Relaxed point defects in Ti2BN (Cmcm)

Each is one defect in a periodic cell, named by the atoms that it adds and removes. Nearby atoms may have rearranged, and its site needn't be the most stable one. Unless it was free, the lattice is the bulk crystal's, which may come from another functional.

Cu in place of one Ti atom (B18CuN18Ti35), relaxed in r2SCAN:
72
Lattice="9.4103 0 0 -3.1368 0 9.0282 -4.7052 -8.5507 0" pbc="T T T"
Cu 4.709 -7.432 0.754
Ti -1.554 -7.322 0.751
Ti 1.561 -7.322 0.756
N -1.587 -5.321 0.753
N 1.594 -5.321 0.754
N 4.709 -5.308 0.753
Ti -1.578 -3.277 0.755
Ti 1.585 -3.276 0.752
Ti 4.709 -3.212 0.753
B 1.564 -0.504 0.754
B 4.709 -0.484 0.754
B 7.854 -0.504 0.753
Ti -3.177 -5.262 2.218
Ti 0.003 -5.262 2.248
Ti 3.186 -5.261 2.216
B -3.128 -8.078 2.267
B 0.003 -8.066 2.256
B 3.137 -8.081 2.264
N 0.003 -3.232 2.253
N 3.143 -3.239 2.261
N 6.274 -3.239 2.263
Ti 0.004 -1.227 2.261
Ti 3.134 -1.226 2.251
Ti 6.282 -1.226 2.252
Ti -1.579 -7.306 3.748
Ti 1.588 -7.305 3.738
Ti -4.703 -7.326 3.771
N -1.564 -5.308 3.762
N 1.573 -5.307 3.758
N 4.707 -5.32 3.751
Ti -1.555 -3.283 3.764
Ti 1.564 -3.28 3.762
Ti 4.706 -3.281 3.763
B -1.562 -0.473 3.765
B 1.572 -0.474 3.766
B 4.708 -0.467 3.762
B -3.137 -8.059 5.268
B 0.007 -8.059 5.267
B 3.14 -8.06 5.268
Ti -3.137 -5.265 5.262
Ti 0.007 -5.265 5.274
Ti 3.14 -5.262 5.268
N -3.132 -3.232 5.262
N 0.002 -3.232 5.273
N 3.14 -3.231 5.268
Ti 0.006 -1.226 5.268
Ti 3.14 -1.227 5.268
Ti 6.275 -1.226 5.267
Ti -4.718 -7.305 6.798
Ti -1.551 -7.306 6.787
Ti 1.573 -7.326 6.764
N -4.703 -5.307 6.778
N -1.565 -5.308 6.774
N 1.573 -5.32 6.784
Ti -1.575 -3.283 6.771
Ti 1.574 -3.281 6.772
Ti 4.717 -3.28 6.774
B -1.567 -0.472 6.771
B 1.573 -0.467 6.773
B 4.709 -0.474 6.77
B -6.267 -8.081 8.271
B -3.132 -8.066 8.279
B -0.001 -8.078 8.268
Ti -3.132 -5.262 8.287
Ti 0.047 -5.262 8.318
Ti 3.094 -5.261 8.319
N -3.133 -3.232 8.283
N 0.007 -3.239 8.272
N 3.137 -3.239 8.274
Ti -3.134 -1.227 8.274
Ti -0.002 -1.226 8.283
Ti 3.147 -1.226 8.284

Cu in place of one B atom (B17CuN18Ti36), relaxed in r2SCAN:
72
Lattice="9.4103 0 0 -3.1368 0 9.0282 -4.7052 -8.5507 0" pbc="T T T"
Ti -1.572 -7.297 0.753
Ti 1.572 -7.297 0.751
Ti 4.705 -7.327 0.752
N -1.567 -5.309 0.752
N 1.567 -5.309 0.752
N 4.705 -5.328 0.752
Ti -1.576 -3.289 0.754
Ti 1.576 -3.289 0.75
Ti 4.705 -3.315 0.752
Cu 4.705 -0.678 0.752
B 1.582 -0.48 0.752
B 7.828 -0.48 0.752
B -3.141 -8.066 2.259
B 3.139 -8.068 2.26
B 0.002 -7.963 2.347
Ti -3.138 -5.281 2.252
Ti 0.001 -5.279 2.266
Ti 3.137 -5.279 2.258
N 0 -3.24 2.257
N 3.129 -3.248 2.266
N 6.28 -3.249 2.265
Ti 3.087 -1.254 2.342
Ti 6.324 -1.255 2.34
Ti -0.001 -1.236 2.253
Ti -4.707 -7.309 3.761
Ti -1.575 -7.312 3.776
Ti 1.577 -7.309 3.78
N -1.569 -5.314 3.766
N 1.569 -5.311 3.766
N 4.705 -5.314 3.761
Ti -1.561 -3.296 3.77
Ti 1.56 -3.293 3.769
Ti 4.706 -3.298 3.76
B -1.554 -0.46 3.774
B 1.551 -0.459 3.77
B 4.709 -0.45 3.786
B -3.145 -8.063 5.254
B 0.009 -8.063 5.279
B 3.137 -8.065 5.266
Ti -3.141 -5.259 5.26
Ti 0.004 -5.259 5.273
Ti 3.137 -5.259 5.266
N -3.137 -3.232 5.266
N 0 -3.232 5.267
N 3.137 -3.231 5.266
Ti -0.003 -1.226 5.267
Ti 3.137 -1.223 5.266
Ti 6.276 -1.226 5.266
B 1.565 -0.45 6.747
Ti -4.714 -7.309 6.753
Ti -1.561 -7.312 6.757
Ti 1.57 -7.309 6.772
N -4.706 -5.311 6.767
N -1.568 -5.314 6.767
N 1.569 -5.314 6.772
Ti -1.575 -3.296 6.763
Ti 1.568 -3.298 6.773
Ti 4.713 -3.293 6.764
B -1.582 -0.46 6.759
B 4.723 -0.459 6.763
B -3.138 -7.963 8.186
Ti -0.051 -1.255 8.193
Ti 3.187 -1.254 8.191
B -6.276 -8.068 8.273
B 0.004 -8.066 8.274
Ti -3.138 -5.279 8.267
Ti 0.001 -5.281 8.28
Ti 3.137 -5.279 8.274
N -3.137 -3.24 8.276
N -0.007 -3.249 8.268
N 3.144 -3.248 8.267
Ti -3.136 -1.236 8.28

Cu in place of one N atom (B18CuN17Ti36), relaxed in r2SCAN:
72
Lattice="9.4103 0 0 -3.1368 0 9.0282 -4.7052 -8.5507 0" pbc="T T T"
Ti 4.705 -7.53 0.752
Ti -1.585 -7.324 0.753
Ti 1.585 -7.324 0.752
N -1.531 -5.301 0.751
N 1.531 -5.301 0.754
Cu 4.705 -5.343 0.752
Ti -1.596 -3.254 0.754
Ti 1.596 -3.254 0.751
Ti 4.705 -3.009 0.752
B 1.604 -0.532 0.752
B 4.705 -0.507 0.752
B 7.807 -0.532 0.753
Ti 0.001 -5.253 2.241
B -3.117 -8.101 2.264
B 0.001 -8.07 2.259
B 3.117 -8.1 2.265
Ti -3.014 -5.26 2.349
N 0.001 -3.239 2.259
N 3.106 -3.248 2.281
N 6.303 -3.247 2.278
Ti 0 -1.248 2.264
Ti 3.145 -1.233 2.272
Ti 6.266 -1.231 2.273
Ti 3.015 -5.259 2.352
Ti -4.706 -7.313 3.725
Ti 4.709 -3.282 3.736
Ti -1.562 -7.328 3.77
Ti 1.562 -7.329 3.772
N -1.531 -5.308 3.787
N 1.533 -5.306 3.789
N 4.703 -5.3 3.786
Ti -1.564 -3.26 3.781
Ti 1.561 -3.259 3.789
B -1.571 -0.49 3.769
B 1.571 -0.491 3.767
B 4.705 -0.468 3.768
B -3.139 -8.073 5.259
B 0.002 -8.073 5.274
B 3.137 -8.068 5.266
Ti -3.144 -5.254 5.265
Ti 0.008 -5.254 5.268
Ti 3.137 -5.261 5.266
N -3.14 -3.23 5.262
N 0.003 -3.23 5.271
N 3.137 -3.238 5.266
Ti 0.002 -1.224 5.265
Ti 3.137 -1.233 5.266
Ti 6.271 -1.224 5.268
N -4.67 -5.306 6.744
N -1.605 -5.308 6.746
N 1.57 -5.3 6.747
Ti 4.712 -3.259 6.744
Ti -4.699 -7.329 6.761
Ti -1.575 -7.328 6.763
Ti 1.569 -7.313 6.808
Ti -1.573 -3.26 6.752
Ti 1.564 -3.282 6.797
B -1.566 -0.49 6.764
B 1.568 -0.468 6.765
B 4.703 -0.491 6.765
Ti -0.123 -5.26 8.184
Ti 3.259 -5.259 8.181
B -6.253 -8.1 8.268
B -3.137 -8.07 8.274
B -0.02 -8.101 8.269
Ti -3.137 -5.253 8.292
N -3.138 -3.239 8.274
N -0.029 -3.247 8.255
N 3.167 -3.248 8.252
Ti -3.137 -1.248 8.269
Ti 0.008 -1.231 8.26
Ti 3.129 -1.233 8.261
